Trigonal Ca2Pt3Zn from first principles

Ca2Pt3Zn was derived from Ca2Pt3Cu (R-3m; itself a constructed crystal) by replacing Cu by Zn.

Method
We optimised the atoms and lattice with plane-wave r2SCAN in our DFT code, keeping the symmetry. For comparison we relaxed it with the hybrid HSE06 (our DFT code).

Computing times, on virtual CPUs of a shared AMD EPYC server
Method | k-points | One run
r2SCAN (our DFT code) | 8×8×8 | 42 s on 1 CPU
r2SCAN+SOC (our DFT code) | 8×8×8 | 89 s on 1 CPU
mBEEF (VASP) | 8×8×8 | not given
HSE06 (our DFT code) | 7×7×7 | 53 s on 6 CPUs
One run is the wall time to compute the 6-atom cell from scratch, at fixed geometry with those k-points, plus any analysis of its bands, orbitals and charges, which differs between methods.

The plasma energy is the unscreened one, from the bands' slopes on the Fermi surface, which was sampled on a fine grid of its own, and not on the k-mesh. It is not the plasmon's energy, which is shifted by transitions between bands. Among metals that have been measured, Drude fits to optical data mostly come within 10% of such values for simple and noble metals. They are up to about 40% lower for transition metals and their compounds, and lower still for strongly correlated ones. The mean over directions is a root mean square. Spin-orbit coupling can matter with Pt: in tests on metals with 5d elements, it lowered the plasma energy by 5% typically and 17% at most. The resistivity is only the part that phonons cause in a perfect, ordered crystal, by the Boltzmann equation with harmonic phonons and no thermal expansion. In tests, half of 74 compounds measured 1.1 to 2 times r2SCAN's value, or 1.2 to 2.1 times PBEsol's, in part from their defects. A quarter measured more, carbides often several times as much, and a few about a third less than was computed. Spin-orbit coupling is left out, and can matter with Pt: in tests with Ta, W, Re, Ir and Pt, leaving it out put the resistivity 4 to 36% low. The mean over directions is the inverse of the mean conductivity, and is near a polycrystal's value. HSE06 tends to make a metal's bands too wide and its moments too large, so a GGA is often nearer to measurement.

Properties
Formation energy (eV/atom): r2SCAN gives −0.983, HSE06 gives −0.986
Volume per atom (Å³): r2SCAN gives 18.36, HSE06 gives 18.56
Resistivity from phonons at 300 K (mean over directions), in μΩ cm: r2SCAN gives 14.7
Drude plasma energy (mean over directions), in eV: r2SCAN gives 3.94

It has no band gap in r2SCAN. It has none in HSE06 either.

Stability
At 0 K, r2SCAN finds no imaginary vibration in a supercell of 48 atoms.

Structure
The crystal is trigonal (R-3m). Its primitive cell in JSON:
{"lattice_angstrom": [[2.7784, 1.6041, 4.12], [-2.7784, 1.6041, 4.12], [0.0, -3.2082, 4.12]], "species": ["Ca", "Ca", "Zn", "Pt", "Pt", "Pt"], "fractional": [[0.3747, 0.3747, 0.3747], [0.6253, 0.6253, 0.6253], [0.0, 0.0, 0.0], [0.0, 0.0, 0.5], [0.5, 0.0, 0.0], [0.0, 0.5, 0.0]]}